Relaxed structures from a DFT study of interstitial H at the Σ9 (221)[1-10] symmetric tilt grain boundary in CsCl-type RuAl

They can include metastable forms and reference structures, such as a clean host or a free molecule. Learned potentials proposed many of the starting structures, and made any amorphous part.

A slab (Al72HRu72, net moment 7.4 μB), relaxed in r2SCAN with the first 21 atoms held:
145
Lattice="6.328 6.328 0 -6.328 6.328 0 0 0 36.23" pbc="T T F"
Al -2.109 6.254 15.664
Al 2.109 6.254 15.664
Al 0 12.582 15.664
Ru -4.219 7.867 16.067
Ru 0 7.867 16.067
Ru 4.219 7.867 16.067
Ru -2.109 4.2 17.331
Ru 2.109 4.2 17.331
Al -4.219 5.71 17.33
Al 0 5.71 17.33
Al 4.219 5.71 17.33
Ru 0 10.528 17.331
Al 0 2.807 17.37
Al -2.109 9.135 17.37
Al 2.109 9.135 17.37
Ru -4.219 7.859 18.601
Ru 0 7.859 18.601
Ru 4.219 7.859 18.601
Al -2.109 6.256 18.995
Al 2.109 6.256 18.995
Al 0 12.584 18.995
Ru -4.222 5 6.497
Ru -0.062 4.988 6.472
Ru 4.291 4.981 6.468
H 2.136 3.101 6.648
Al -0.004 0.128 6.795
Al 2.117 6.407 6.823
Al -2.109 6.452 6.797
Ru -4.219 7.697 7.224
Ru 0.008 7.702 7.257
Ru 4.212 7.71 7.261
Al -0.014 2.725 7.795
Al -2.094 9.051 7.794
Al 2.108 9.056 7.774
Ru -2.11 4.211 8.021
Ru 2.108 4.191 8.016
Ru 0 10.539 8.021
Al -4.218 5.643 8.848
Al 0.013 5.646 8.829
Al 4.205 5.646 8.825
Ru -0.004 0.682 9.276
Ru -2.105 7.011 9.275
Ru 2.11 7.009 9.28
Al -2.11 2.112 9.739
Al 2.109 2.108 9.731
Al 0.001 8.44 9.737
Ru 0.002 3.497 10.204
Ru -2.111 9.825 10.202
Ru 2.109 9.82 10.203
Al -2.108 4.875 10.671
Al 2.11 4.877 10.677
Al -0.001 11.203 10.671
Ru -4.217 6.322 11.227
Ru -0.001 6.322 11.226
Ru 4.221 6.321 11.226
Al 0.001 1.436 11.773
Al -2.11 7.764 11.773
Al 2.11 7.763 11.775
Ru -2.108 2.813 12.232
Ru 2.109 2.812 12.231
Ru -0.001 9.141 12.231
Al 0 4.183 12.685
Al -2.11 10.511 12.684
Al 2.109 10.51 12.683
Ru -2.11 5.631 13.168
Ru 2.109 5.632 13.168
Ru 0 11.959 13.168
Al -4.218 7.01 13.648
Al -0.001 7.01 13.648
Al 4.22 7.009 13.648
Ru 0.002 2.11 14.401
Ru -2.109 8.438 14.401
Ru 2.111 8.438 14.399
Al -2.108 3.613 14.673
Al 2.11 3.613 14.673
Al 0.001 9.94 14.673
Ru -4.218 4.896 15.14
Ru 0.001 4.897 15.14
Ru 4.219 4.896 15.14
Ru -4.219 4.89 19.518
Ru 0 4.89 19.518
Ru 4.219 4.89 19.518
Al -2.109 3.607 19.982
Al 2.109 3.607 19.982
Al 0 9.935 19.982
Ru 0 2.097 20.279
Ru -2.11 8.425 20.278
Ru 2.109 8.425 20.278
Al -4.219 6.988 21.029
Al 0 6.988 21.029
Al 4.218 6.988 21.029
Ru -2.11 5.624 21.489
Ru 2.109 5.624 21.489
Ru -0.001 11.952 21.489
Al 0 4.188 21.975
Al -2.11 10.516 21.975
Al 2.109 10.516 21.975
Ru -2.109 2.798 22.42
Ru 2.109 2.798 22.42
Ru 0 9.126 22.42
Al 0 1.427 22.899
Al -2.109 7.755 22.899
Al 2.109 7.755 22.899
Ru -4.219 6.321 23.477
Ru -0.001 6.321 23.477
Ru 4.218 6.322 23.477
Al -2.109 4.882 23.955
Al 2.109 4.882 23.955
Al 0 11.21 23.955
Ru 0 3.507 24.444
Ru -2.109 9.835 24.444
Ru 2.11 9.835 24.444
Al -2.109 2.123 24.914
Al 2.11 2.123 24.914
Al 0 8.45 24.914
Ru 0.001 0.68 25.411
Ru -2.109 7.008 25.411
Ru 2.11 7.008 25.411
Al -4.218 5.586 25.973
Al 0 5.586 25.973
Al 4.219 5.586 25.973
Ru -2.109 4.217 26.448
Ru 2.109 4.217 26.448
Ru 0 10.545 26.448
Al 0 2.788 26.904
Al -2.109 9.116 26.904
Al 2.109 9.116 26.904
Ru -4.219 7.711 27.359
Ru 0 7.711 27.359
Ru 4.219 7.711 27.359
Al 0 0 27.902
Al -2.11 6.328 27.902
Al 2.109 6.328 27.902
Ru -4.219 4.895 28.494
Ru 0 4.895 28.494
Ru 4.218 4.895 28.494
Al -2.109 3.473 28.871
Al 2.109 3.473 28.871
Al 0 9.801 28.871
Ru 0 2.109 29.372
Ru -2.109 8.437 29.372
Ru 2.11 8.437 29.372
Al -4.219 7.091 29.735
Al 0 7.091 29.735
Al 4.218 7.091 29.735

A slab (Al72HRu72, net moment 8.3 μB), relaxed in r2SCAN with the first 21 atoms held:
145
Lattice="6.328 6.328 0 -6.328 6.328 0 0 0 36.23" pbc="T T F"
Al -2.109 6.254 15.664
Al 2.109 6.254 15.664
Al 0 12.582 15.664
Ru -4.219 7.867 16.067
Ru 0 7.867 16.067
Ru 4.219 7.867 16.067
Ru -2.109 4.2 17.331
Ru 2.109 4.2 17.331
Al -4.219 5.71 17.33
Al 0 5.71 17.33
Al 4.219 5.71 17.33
Ru 0 10.528 17.331
Al 0 2.807 17.37
Al -2.109 9.135 17.37
Al 2.109 9.135 17.37
Ru -4.219 7.859 18.601
Ru 0 7.859 18.601
Ru 4.219 7.859 18.601
Al -2.109 6.256 18.995
Al 2.109 6.256 18.995
Al 0 12.584 18.995
Ru -4.219 4.967 6.488
Ru 0 4.967 6.489
Ru 4.218 4.967 6.488
Al 0 0.103 6.807
Al -2.11 6.431 6.807
Al 2.109 6.431 6.807
Ru -4.219 7.699 7.258
Ru -0.001 7.699 7.258
Ru 4.218 7.699 7.258
Al -0.001 2.72 7.772
Al -2.11 9.048 7.772
Al 2.109 9.048 7.772
Ru -2.11 4.198 8.023
Ru 2.108 4.198 8.023
Ru -0.001 10.526 8.023
Al -4.219 5.65 8.838
Al 0 5.65 8.838
Al 4.218 5.65 8.838
Ru 0 0.684 9.278
Ru -2.11 7.012 9.278
Ru 2.109 7.012 9.278
Al -2.11 2.109 9.739
Al 2.109 2.109 9.739
Al 0 8.437 9.739
Ru 0 3.494 10.201
Ru -2.11 9.822 10.201
Ru 2.109 9.822 10.201
Al -2.109 4.873 10.67
Al 2.109 4.873 10.669
Al 0 11.201 10.67
Ru -4.218 6.319 11.228
Ru 0 6.319 11.228
Ru 4.219 6.319 11.228
Al 0 1.436 11.774
Al -2.109 7.764 11.774
Al 2.109 7.764 11.774
Ru -2.109 2.812 12.232
Ru 2.109 2.812 12.232
Ru 0 9.14 12.232
Al 0 4.18 12.684
Al -2.11 10.508 12.684
Al 2.109 10.508 12.684
Ru -2.11 5.631 13.167
Ru 2.109 5.631 13.167
Ru -0.001 11.959 13.167
Al -4.219 7.009 13.649
Al 0 7.009 13.649
Al 4.218 7.009 13.649
Ru 0.001 2.11 14.4
Ru -2.109 8.438 14.4
Ru 2.11 8.438 14.4
Al -2.109 3.613 14.674
Al 2.11 3.613 14.674
Al 0.001 9.94 14.674
Ru -4.218 4.896 15.14
Ru 0 4.896 15.14
Ru 4.219 4.896 15.14
Ru -4.219 4.89 19.518
Ru 0 4.89 19.518
Ru 4.219 4.889 19.518
Al -2.11 3.607 19.983
Al 2.109 3.606 19.982
Al 0 9.935 19.982
Ru 0 2.098 20.281
Ru -2.109 8.424 20.28
Ru 2.109 8.425 20.279
Al -4.22 6.987 21.028
Al -0.001 6.988 21.031
Al 4.219 6.988 21.028
Ru -2.111 5.624 21.488
Ru 2.109 5.624 21.487
Ru -0.001 11.951 21.491
Al 0 4.189 21.975
Al -2.11 10.514 21.975
Al 2.109 10.514 21.975
Ru -2.109 2.796 22.421
Ru 2.109 2.795 22.421
Ru 0 9.126 22.419
Al 0 1.426 22.905
Al -2.109 7.753 22.902
Al 2.108 7.754 22.9
Ru -4.22 6.32 23.476
Ru -0.001 6.324 23.479
Ru 4.219 6.32 23.476
Al -2.109 4.884 23.949
Al 2.109 4.885 23.947
Al 0 11.21 23.958
Ru 0.001 3.507 24.441
Ru -2.111 9.835 24.442
Ru 2.11 9.835 24.443
Al -2.108 2.117 24.919
Al 2.108 2.116 24.918
Al -0.001 8.452 24.915
Ru 0 0.678 25.421
Ru -2.11 7.007 25.416
Ru 2.108 7.009 25.413
Al -4.222 5.588 25.974
Al 0 5.59 25.974
Al 4.22 5.591 25.974
Ru -2.11 4.216 26.434
Ru 2.112 4.218 26.428
Ru -0.003 10.544 26.451
Al -0.001 2.796 26.893
Al -2.114 9.11 26.901
Al 2.112 9.112 26.901
Ru -4.225 7.71 27.374
Ru -0.002 7.719 27.363
Ru 4.225 7.713 27.376
Al -2.111 6.316 27.911
Al 2.114 6.325 27.899
Al 6.326 6.328 27.925
Ru -4.223 4.883 28.49
Ru 0.014 4.891 28.489
Ru 4.211 4.886 28.493
Al -2.108 3.493 28.861
Al 2.113 3.487 28.857
Al -0.006 9.818 28.891
Ru 0.002 2.152 29.428
Ru -2.13 8.433 29.369
Ru 2.125 8.433 29.367
Al -4.27 7.074 29.748
Al -0.004 7.103 29.734
Al 4.271 7.088 29.752
H -0.338 1.015 30.626

A slab (Al72HRu72, net moment 7.2 μB), relaxed in r2SCAN with the first 21 atoms held:
145
Lattice="6.328 6.328 0 -6.328 6.328 0 0 0 36.23" pbc="T T F"
Al -2.109 6.254 15.664
Al 2.109 6.254 15.664
Al 0 12.582 15.664
Ru -4.219 7.867 16.067
Ru 0 7.867 16.067
Ru 4.219 7.867 16.067
Ru -2.109 4.2 17.331
Ru 2.109 4.2 17.331
Al -4.219 5.71 17.33
Al 0 5.71 17.33
Al 4.219 5.71 17.33
Ru 0 10.528 17.331
Al 0 2.807 17.37
Al -2.109 9.135 17.37
Al 2.109 9.135 17.37
Ru -4.219 7.859 18.601
Ru 0 7.859 18.601
Ru 4.219 7.859 18.601
Al -2.109 6.256 18.995
Al 2.109 6.256 18.995
Al 0 12.584 18.995
H 2.859 5.53 5.306
Ru 4.031 5.002 6.399
Ru -4.226 4.992 6.503
Ru 0.003 4.964 6.497
Al 2.109 6.475 6.734
Al 6.226 6.341 6.844
Al -2.097 6.455 6.816
Ru -4.245 7.663 7.251
Ru 0.01 7.702 7.265
Ru 4.219 7.737 7.279
Al -2.1 9.105 7.731
Al -0.006 2.71 7.784
Al 2.124 9.049 7.777
Ru -2.118 4.217 8.028
Ru 2.079 4.218 8.021
Ru 0.061 10.485 8.069
Al 4.253 5.623 8.794
Al -0.017 5.661 8.847
Al -4.219 5.65 8.86
Ru -0.005 0.681 9.29
Ru -2.117 7.037 9.273
Ru 2.121 6.995 9.258
Al -2.11 2.111 9.746
Al 2.1 2.116 9.726
Al 0.011 8.432 9.746
Ru -0.003 3.499 10.204
Ru -2.116 9.823 10.189
Ru 2.119 9.819 10.216
Al -2.11 4.886 10.669
Al 2.107 4.878 10.671
Al 0.002 11.192 10.669
Ru -4.219 6.324 11.236
Ru -0.003 6.321 11.232
Ru 4.221 6.312 11.215
Al -0.004 1.436 11.779
Al -2.11 7.768 11.774
Al 2.111 7.754 11.76
Ru -2.111 2.813 12.233
Ru 2.107 2.813 12.229
Ru 0 9.138 12.234
Al -0.003 4.181 12.686
Al -2.111 10.508 12.679
Al 2.108 10.507 12.689
Ru -2.113 5.633 13.167
Ru 2.108 5.63 13.166
Ru -0.002 11.958 13.166
Al 4.217 7.007 13.642
Al -4.221 7.012 13.653
Al -0.001 7.008 13.651
Ru -0.003 2.109 14.4
Ru -2.108 8.439 14.4
Ru 2.11 8.434 14.398
Al -2.111 3.613 14.674
Al 2.109 3.611 14.673
Al 0.001 9.94 14.674
Ru -4.219 4.896 15.142
Ru 0 4.895 15.141
Ru 4.218 4.897 15.138
Ru -4.218 4.89 19.518
Ru 0 4.89 19.518
Ru 4.219 4.89 19.518
Al -2.109 3.607 19.982
Al 2.109 3.607 19.982
Al 0 9.935 19.982
Ru 0 2.097 20.278
Ru -2.11 8.425 20.278
Ru 2.109 8.425 20.278
Al -4.219 6.988 21.029
Al 0 6.988 21.029
Al 4.218 6.988 21.029
Ru -2.11 5.624 21.489
Ru 2.109 5.623 21.489
Ru -0.001 11.952 21.489
Al 0 4.188 21.975
Al -2.11 10.516 21.975
Al 2.109 10.516 21.975
Ru -2.109 2.798 22.42
Ru 2.109 2.797 22.42
Ru 0 9.126 22.42
Al 0 1.427 22.899
Al -2.11 7.755 22.899
Al 2.109 7.755 22.899
Ru -4.219 6.321 23.477
Ru -0.001 6.321 23.477
Ru 4.218 6.321 23.477
Al -2.11 4.882 23.955
Al 2.109 4.882 23.955
Al 0 11.21 23.954
Ru 0 3.507 24.443
Ru -2.109 9.834 24.443
Ru 2.109 9.834 24.443
Al -2.109 2.122 24.914
Al 2.109 2.122 24.914
Al 0 8.45 24.914
Ru 0 0.68 25.411
Ru -2.109 7.008 25.411
Ru 2.11 7.008 25.411
Al -4.219 5.586 25.973
Al 0 5.586 25.973
Al 4.219 5.585 25.973
Ru -2.11 4.216 26.447
Ru 2.109 4.216 26.447
Ru 0 10.544 26.447
Al 0 2.788 26.904
Al -2.11 9.115 26.903
Al 2.109 9.115 26.903
Ru -4.219 7.711 27.359
Ru 0 7.711 27.359
Ru 4.218 7.711 27.359
Al -0.001 0 27.901
Al -2.11 6.328 27.901
Al 2.109 6.328 27.901
Ru -4.219 4.895 28.494
Ru -0.001 4.895 28.494
Ru 4.218 4.894 28.494
Al -2.109 3.473 28.87
Al 2.109 3.473 28.87
Al 0 9.801 28.87
Ru 0 2.109 29.372
Ru -2.109 8.437 29.372
Ru 2.109 8.437 29.372
Al -4.219 7.091 29.735
Al -0.001 7.091 29.735
Al 4.218 7.091 29.735

A slab (Al72HRu72, net moment 7.9 μB), relaxed in r2SCAN with the first 21 atoms held:
145
Lattice="6.328 6.328 0 -6.328 6.328 0 0 0 36.23" pbc="T T F"
Al -2.109 6.254 15.664
Al 2.109 6.254 15.664
Al 0 12.582 15.664
Ru -4.219 7.867 16.067
Ru 0 7.867 16.067
Ru 4.219 7.867 16.067
Ru -2.109 4.2 17.331
Ru 2.109 4.2 17.331
Al -4.219 5.71 17.33
Al 0 5.71 17.33
Al 4.219 5.71 17.33
Ru 0 10.528 17.331
Al 0 2.807 17.37
Al -2.109 9.135 17.37
Al 2.109 9.135 17.37
Ru -4.219 7.859 18.601
Ru 0 7.859 18.601
Ru 4.219 7.859 18.601
Al -2.109 6.256 18.995
Al 2.109 6.256 18.995
Al 0 12.584 18.995
H 3.831 6.698 5.835
Ru 4.264 4.979 6.444
Ru -4.239 4.965 6.488
Ru 0.008 4.97 6.487
Al -0.01 0.102 6.809
Al -2.114 6.407 6.828
Al 2.128 6.402 6.825
Ru 4.22 7.762 7.202
Ru -4.225 7.689 7.261
Ru 0.002 7.693 7.261
Al 0.008 2.724 7.778
Al 2.106 9.048 7.776
Al -2.128 9.071 7.75
Ru -2.107 4.172 8.05
Ru 0.013 10.511 8.027
Ru 2.079 4.189 8.051
Al -4.213 5.645 8.839
Al -0.006 5.648 8.842
Al 4.211 5.647 8.795
Ru -0.004 0.685 9.273
Ru -2.11 7.02 9.278
Ru 2.111 7.015 9.275
Al 2.106 2.111 9.739
Al 0.001 8.439 9.74
Al 4.217 8.434 9.762
Ru -0.003 3.497 10.209
Ru -2.109 9.826 10.193
Ru 2.11 9.825 10.206
Al -2.109 4.88 10.677
Al 2.11 4.876 10.67
Al -0.001 11.204 10.668
Ru -4.219 6.322 11.227
Ru 0.001 6.322 11.229
Ru 4.219 6.315 11.213
Al -0.002 1.433 11.774
Al -2.109 7.766 11.773
Al 2.112 7.763 11.776
Ru -2.109 2.814 12.237
Ru 2.109 2.812 12.231
Ru 0.001 9.141 12.231
Al 0 4.183 12.687
Al -2.109 10.51 12.68
Al 2.11 10.511 12.686
Ru -2.11 5.634 13.169
Ru 2.109 5.63 13.168
Ru -0.001 11.958 13.168
Al -4.219 7.009 13.648
Al 0.001 7.01 13.649
Al 4.219 7.006 13.642
Ru 0 2.109 14.401
Ru -2.109 8.439 14.401
Ru 2.112 8.437 14.401
Al -2.108 3.615 14.677
Al 2.11 3.612 14.673
Al 0.001 9.94 14.674
Ru -4.219 4.896 15.141
Ru 0.001 4.897 15.141
Ru 4.219 4.896 15.139
Ru -4.219 4.89 19.518
Ru 0 4.89 19.518
Ru 4.218 4.89 19.518
Al -2.109 3.608 19.982
Al 2.109 3.607 19.982
Al 0 9.935 19.982
Ru -0.001 2.097 20.279
Ru -2.11 8.425 20.278
Ru 2.109 8.425 20.278
Al -4.219 6.988 21.029
Al -0.001 6.988 21.029
Al 4.218 6.988 21.029
Ru -2.11 5.624 21.489
Ru 2.108 5.623 21.489
Ru -0.001 11.951 21.489
Al -0.001 4.188 21.975
Al -2.11 10.516 21.975
Al 2.109 10.516 21.975
Ru -2.11 2.798 22.42
Ru 2.109 2.798 22.42
Ru 0 9.126 22.42
Al 0 1.427 22.899
Al -2.11 7.755 22.899
Al 2.109 7.755 22.899
Ru -4.219 6.321 23.477
Ru -0.001 6.321 23.477
Ru 4.218 6.321 23.477
Al -2.11 4.882 23.955
Al 2.109 4.882 23.955
Al 0 11.21 23.955
Ru 0 3.507 24.443
Ru -2.109 9.835 24.443
Ru 2.109 9.834 24.443
Al -2.109 2.122 24.914
Al 2.109 2.122 24.914
Al 0 8.45 24.914
Ru 0 0.68 25.411
Ru -2.109 7.008 25.411
Ru 2.11 7.008 25.411
Al -4.219 5.586 25.973
Al 0 5.586 25.973
Al 4.219 5.586 25.973
Ru -2.11 4.216 26.448
Ru 2.109 4.216 26.448
Ru 0 10.544 26.448
Al -0.001 2.788 26.904
Al -2.11 9.115 26.904
Al 2.109 9.115 26.904
Ru -4.219 7.711 27.359
Ru -0.001 7.711 27.359
Ru 4.218 7.711 27.359
Al -0.001 0 27.902
Al -2.11 6.328 27.902
Al 2.109 6.328 27.902
Ru -4.22 4.895 28.494
Ru -0.001 4.895 28.494
Ru 4.218 4.894 28.494
Al -2.11 3.473 28.87
Al 2.109 3.473 28.87
Al 0 9.801 28.87
Ru 0 2.109 29.372
Ru -2.109 8.437 29.372
Ru 2.109 8.437 29.372
Al -4.219 7.091 29.735
Al -0.001 7.091 29.735
Al 4.218 7.091 29.735

A slab (Al72HRu72, net moment 7.7 μB), relaxed in r2SCAN with the first 21 atoms held:
145
Lattice="6.328 6.328 0 -6.328 6.328 0 0 0 36.23" pbc="T T F"
Al -2.109 6.254 15.664
Al 2.109 6.254 15.664
Al 0 12.582 15.664
Ru -4.219 7.867 16.067
Ru 0 7.867 16.067
Ru 4.219 7.867 16.067
Ru -2.109 4.2 17.331
Ru 2.109 4.2 17.331
Al -4.219 5.71 17.33
Al 0 5.71 17.33
Al 4.219 5.71 17.33
Ru 0 10.528 17.331
Al 0 2.807 17.37
Al -2.109 9.135 17.37
Al 2.109 9.135 17.37
Ru -4.219 7.859 18.601
Ru 0 7.859 18.601
Ru 4.219 7.859 18.601
Al -2.109 6.256 18.995
Al 2.109 6.256 18.995
Al 0 12.584 18.995
H 2.377 4.354 6.299
Ru 4.246 4.94 6.467
Ru -4.235 4.977 6.492
Ru -0.03 4.984 6.486
Al -0.038 0.111 6.795
Al -2.11 6.442 6.805
Al 2.137 6.441 6.823
Ru -4.233 7.665 7.254
Ru 0.006 7.697 7.258
Ru 4.211 7.733 7.263
Al -0.016 2.719 7.785
Al -2.108 9.045 7.781
Al 2.103 9.053 7.782
Ru -2.123 4.211 8.026
Ru 2.081 4.168 7.999
Ru 0.009 10.53 8.024
Al -4.223 5.647 8.846
Al -0.002 5.644 8.838
Al 4.205 5.646 8.81
Ru -0.009 0.677 9.278
Ru -2.113 7.01 9.28
Ru 2.104 7.007 9.281
Al 2.102 2.105 9.733
Al -0.005 8.436 9.738
Al 4.214 8.438 9.742
Ru 0 3.495 10.201
Ru -2.119 9.825 10.196
Ru 2.104 9.819 10.206
Al -2.113 4.873 10.673
Al 2.104 4.877 10.681
Al -0.006 11.199 10.671
Ru -4.223 6.318 11.231
Ru -0.005 6.32 11.229
Ru 4.216 6.317 11.22
Al -0.004 1.435 11.774
Al -2.114 7.765 11.774
Al 2.107 7.76 11.776
Ru -2.112 2.811 12.233
Ru 2.106 2.81 12.233
Ru -0.005 9.14 12.231
Al -0.004 4.18 12.684
Al -2.113 10.51 12.682
Al 2.106 10.507 12.686
Ru -2.113 5.631 13.168
Ru 2.105 5.63 13.17
Ru -0.004 11.959 13.168
Al -0.003 7.009 13.649
Al 4.216 7.007 13.645
Al -4.221 7.009 13.65
Ru -0.001 2.109 14.401
Ru -2.11 8.438 14.401
Ru 2.108 8.437 14.399
Al -2.111 3.612 14.674
Al 2.108 3.612 14.674
Al 0 9.94 14.673
Ru -4.219 4.896 15.141
Ru -0.001 4.896 15.141
Ru 4.218 4.896 15.14
Ru -4.218 4.89 19.518
Ru 0 4.89 19.518
Ru 4.219 4.89 19.518
Al -2.109 3.608 19.982
Al 2.109 3.607 19.982
Al 0 9.935 19.982
Ru 0 2.097 20.278
Ru -2.11 8.425 20.278
Ru 2.109 8.425 20.278
Al -4.219 6.988 21.029
Al 0 6.988 21.029
Al 4.218 6.988 21.029
Ru -2.11 5.624 21.489
Ru 2.109 5.623 21.489
Ru 0 11.952 21.489
Al 0 4.188 21.975
Al -2.109 10.516 21.975
Al 2.109 10.516 21.975
Ru -2.109 2.798 22.42
Ru 2.109 2.798 22.42
Ru 0 9.126 22.42
Al 0 1.427 22.899
Al -2.109 7.755 22.899
Al 2.109 7.755 22.899
Ru -4.219 6.321 23.477
Ru 0 6.321 23.477
Ru 4.218 6.321 23.477
Al -2.109 4.882 23.955
Al 2.109 4.882 23.955
Al 0 11.21 23.954
Ru 0 3.507 24.443
Ru -2.109 9.835 24.443
Ru 2.11 9.835 24.443
Al -2.109 2.122 24.914
Al 2.11 2.123 24.914
Al 0.001 8.45 24.914
Ru 0.001 0.68 25.41
Ru -2.108 7.008 25.411
Ru 2.11 7.008 25.41
Al -4.218 5.586 25.973
Al 0.001 5.586 25.973
Al 4.219 5.586 25.973
Ru -2.109 4.217 26.447
Ru 2.11 4.217 26.447
Ru 0 10.544 26.447
Al 0 2.788 26.903
Al -2.109 9.115 26.903
Al 2.109 9.115 26.903
Ru -4.218 7.711 27.359
Ru 0 7.711 27.359
Ru 4.219 7.711 27.359
Al 0 0 27.901
Al -2.109 6.328 27.901
Al 2.109 6.328 27.901
Ru -4.219 4.895 28.494
Ru 0 4.895 28.494
Ru 4.218 4.895 28.494
Al -2.109 3.473 28.87
Al 2.11 3.473 28.87
Al 0 9.801 28.87
Ru 0.001 2.109 29.372
Ru -2.109 8.437 29.372
Ru 2.11 8.437 29.372
Al -4.219 7.091 29.735
Al 0 7.091 29.735
Al 4.219 7.091 29.735

A slab (Al72HRu72, net moment 7.4 μB), relaxed in r2SCAN with the first 21 atoms held:
145
Lattice="6.328 6.328 0 -6.328 6.328 0 0 0 36.23" pbc="T T F"
Al -2.109 6.254 15.664
Al 2.109 6.254 15.664
Al 0 12.582 15.664
Ru -4.219 7.867 16.067
Ru 0 7.867 16.067
Ru 4.219 7.867 16.067
Ru -2.109 4.2 17.331
Ru 2.109 4.2 17.331
Al -4.219 5.71 17.33
Al 0 5.71 17.33
Al 4.219 5.71 17.33
Ru 0 10.528 17.331
Al 0 2.807 17.37
Al -2.109 9.135 17.37
Al 2.109 9.135 17.37
Ru -4.219 7.859 18.601
Ru 0 7.859 18.601
Ru 4.219 7.859 18.601
Al -2.109 6.256 18.995
Al 2.109 6.256 18.995
Al 0 12.584 18.995
Ru -4.159 4.989 6.471
Ru 0 4.999 6.497
Ru 4.148 4.984 6.469
H -0.047 9.43 6.647
Al -0.009 0.082 6.821
Al -2.111 6.452 6.796
Al 2.11 6.453 6.795
Ru -0.002 7.698 7.224
Ru -4.229 7.703 7.258
Ru 4.221 7.709 7.26
Al -0.002 2.727 7.774
Al -2.128 9.052 7.794
Al 2.121 9.054 7.795
Ru -2.111 4.211 8.021
Ru 2.105 4.21 8.022
Ru -0.002 10.521 8.014
Al -4.233 5.645 8.828
Al -0.002 5.644 8.848
Al 4.229 5.646 8.826
Ru -0.002 0.68 9.28
Ru -2.115 7.011 9.275
Ru 2.112 7.011 9.276
Al -2.11 2.112 9.739
Al 2.106 2.112 9.738
Al -0.002 8.436 9.73
Ru -0.001 3.492 10.203
Ru -2.11 9.825 10.202
Ru 2.106 9.825 10.204
Al -2.111 4.875 10.671
Al 2.109 4.875 10.671
Al -0.002 11.205 10.677
Ru -4.217 6.321 11.226
Ru 0 6.322 11.227
Ru 4.216 6.321 11.226
Al -0.001 1.435 11.775
Al -2.109 7.764 11.773
Al 2.108 7.764 11.773
Ru -2.111 2.813 12.231
Ru 2.109 2.813 12.231
Ru -0.001 9.141 12.231
Al -0.001 4.182 12.683
Al -2.11 10.511 12.684
Al 2.108 10.511 12.685
Ru -2.11 5.632 13.168
Ru 2.108 5.631 13.168
Ru -0.001 11.96 13.168
Al -4.218 7.01 13.648
Al -0.001 7.01 13.648
Al 4.217 7.009 13.647
Ru 0 2.11 14.399
Ru -2.108 8.438 14.401
Ru 2.109 8.438 14.401
Al -2.109 3.613 14.673
Al 2.11 3.612 14.673
Al 0 9.941 14.673
Ru -4.219 4.897 15.14
Ru 0 4.896 15.14
Ru 4.219 4.897 15.14
Ru -4.219 4.89 19.518
Ru 0 4.89 19.518
Ru 4.218 4.89 19.518
Al -2.109 3.607 19.982
Al 2.109 3.607 19.982
Al 0 9.935 19.982
Ru 0 2.097 20.278
Ru -2.11 8.425 20.278
Ru 2.109 8.425 20.278
Al -4.219 6.988 21.029
Al -0.001 6.988 21.029
Al 4.218 6.988 21.029
Ru -2.11 5.624 21.489
Ru 2.108 5.623 21.489
Ru -0.001 11.951 21.489
Al -0.001 4.188 21.975
Al -2.11 10.516 21.975
Al 2.109 10.516 21.975
Ru -2.11 2.798 22.42
Ru 2.109 2.797 22.42
Ru 0 9.125 22.42
Al 0 1.427 22.899
Al -2.11 7.755 22.899
Al 2.109 7.755 22.899
Ru -4.219 6.321 23.477
Ru -0.001 6.321 23.477
Ru 4.218 6.321 23.477
Al -2.11 4.882 23.955
Al 2.109 4.882 23.955
Al 0 11.209 23.955
Ru 0 3.507 24.443
Ru -2.109 9.834 24.443
Ru 2.109 9.834 24.443
Al -2.109 2.122 24.914
Al 2.109 2.122 24.914
Al 0 8.45 24.914
Ru 0 0.68 25.411
Ru -2.109 7.008 25.411
Ru 2.11 7.008 25.411
Al -4.219 5.585 25.973
Al 0 5.585 25.973
Al 4.219 5.585 25.973
Ru -2.11 4.216 26.448
Ru 2.109 4.216 26.448
Ru 0 10.544 26.448
Al 0 2.787 26.904
Al -2.11 9.115 26.904
Al 2.109 9.115 26.904
Ru -4.219 7.711 27.359
Ru 0 7.711 27.359
Ru 4.218 7.711 27.359
Al -0.001 0 27.902
Al -2.11 6.328 27.902
Al 2.109 6.328 27.902
Ru -4.22 4.894 28.494
Ru -0.001 4.894 28.494
Ru 4.218 4.894 28.494
Al -2.11 3.473 28.87
Al 2.109 3.473 28.87
Al 0 9.801 28.87
Ru 0 2.109 29.372
Ru -2.109 8.437 29.372
Ru 2.109 8.437 29.372
Al -4.219 7.091 29.735
Al -0.001 7.09 29.735
Al 4.218 7.09 29.735
